Relaxed surfaces of B2O3 (P-6)

Miller indices refer to the conventional cell with roughly a = 9.8 Å, c = 7.1 Å. A slab's termination, or an adsorbate's site, needn't be the most stable one. Unless it was free, the lattice is the bulk crystal's, which may come from another functional.

A (10-10) slab (56 B and 84 O atoms), relaxed in r2SCAN with the first 70 atoms held:
140
Lattice="9.5175 0 0 0 14.0719 0 0 0 29.6648" pbc="T T F"
B 5.42 0 11.402
B 5.42 7.036 11.402
B 0 3.518 11.758
B 0 10.554 11.758
O 5.861 1.188 11.941
O 5.861 5.848 11.941
O 5.861 8.224 11.941
O 5.861 12.884 11.941
O 8.178 3.518 12.001
O 8.178 10.554 12.001
O 0.88 3.518 12.796
O 0.88 10.554 12.796
B 2.244 3.518 12.943
B 2.244 10.554 12.943
O 2.937 2.346 13
O 2.937 4.69 13
O 2.937 9.382 13
O 2.937 11.726 13
O 3.13 0 13.109
B 6.545 1.188 13.129
B 7.369 3.518 13.109
B 6.545 5.848 13.129
O 3.13 7.036 13.109
B 6.545 8.224 13.129
B 7.369 10.554 13.109
B 6.545 12.884 13.129
B 2.674 1.188 13.646
B 2.674 5.848 13.646
B 2.674 8.224 13.646
B 2.674 12.884 13.646
O 6.973 2.346 13.68
O 6.973 4.69 13.68
O 6.973 9.382 13.68
O 6.973 11.726 13.68
O 6.782 0 13.793
O 6.782 7.036 13.793
O 1.987 1.188 14.832
O 1.987 5.848 14.832
O 1.987 8.224 14.832
O 1.987 12.884 14.832
B 1.741 0 15.484
B 1.741 7.036 15.484
O 8.451 0 16.414
O 8.451 7.036 16.414
O 4.364 0 16.614
B 7.115 0 16.629
O 4.364 7.036 16.614
B 7.115 7.036 16.629
O 1.259 0 16.748
B 5.057 1.188 16.74
O 6.428 1.188 16.741
B 5.057 5.848 16.74
O 6.428 5.848 16.741
O 1.259 7.036 16.748
B 5.057 8.224 16.74
O 6.428 8.224 16.741
B 5.057 12.884 16.74
O 6.428 12.884 16.741
O 4.366 2.346 16.835
O 4.366 4.69 16.835
O 4.366 9.382 16.835
O 4.366 11.726 16.835
B 0 0 17.253
B 0 7.036 17.253
B 4.663 3.518 17.464
B 4.663 10.554 17.464
O 9.325 0 18.595
O 9.325 7.036 18.595
O 5.218 3.518 18.719
O 5.218 10.554 18.719
O 7.106 0.643 6.266
O 7.106 7.678 6.266
B 6.545 0.474 7.328
B 6.545 7.51 7.328
O 3.656 0.11 8.175
O 3.656 7.146 8.175
B 2.308 0.03 8.354
O 1.681 5.845 8.358
B 2.308 7.066 8.354
O 1.681 12.88 8.358
O 5.994 0.301 8.509
O 1.573 1.179 8.494
O 9.203 4.57 8.499
B 0.312 5.775 8.491
O 5.994 7.337 8.509
O 1.573 8.215 8.494
O 9.203 11.606 8.499
B 0.312 12.811 8.491
B 0.2 1.11 8.621
O 9.089 6.924 8.617
B 0.2 8.146 8.621
O 9.089 13.96 8.617
O 8.994 2.239 8.782
O 8.994 9.275 8.782
B 4.717 0.136 9.005
B 4.717 7.172 9.005
B 9.402 3.459 9.243
B 9.402 10.495 9.243
O 4.573 7.023 10.341
O 4.573 14.059 10.341
O 0.471 3.56 10.485
O 0.471 10.596 10.485
B 0.741 -0.001 19.6
B 0.741 7.035 19.6
B 4.665 3.517 19.963
B 4.665 10.553 19.963
O 1.189 1.188 20.115
O 3.325 3.518 20.139
O 1.188 5.846 20.115
O 1.189 8.224 20.115
O 3.325 10.554 20.139
O 1.188 12.882 20.115
O 6.525 7.033 20.371
O 6.525 14.069 20.371
B 7.443 0.938 20.923
O 7.548 2.296 20.945
B 6.877 3.515 20.944
O 7.548 4.735 20.945
B 7.443 6.093 20.923
B 7.443 7.974 20.923
O 7.548 9.332 20.945
B 6.877 10.551 20.944
O 7.548 11.771 20.945
B 7.443 13.129 20.923
O 5.513 3.515 21.036
O 5.513 10.551 21.036
B 1.875 1.178 21.311
B 2.582 3.517 21.303
B 1.873 5.854 21.311
B 1.875 8.214 21.311
B 2.582 10.552 21.303
B 1.873 12.89 21.311
O 8.349 7.033 21.479
O 8.349 14.069 21.479
O 2.235 2.346 21.894
O 2.231 4.685 21.894
O 2.186 7.034 21.93
O 2.235 9.382 21.894
O 2.231 11.721 21.894
O 2.186 14.07 21.93
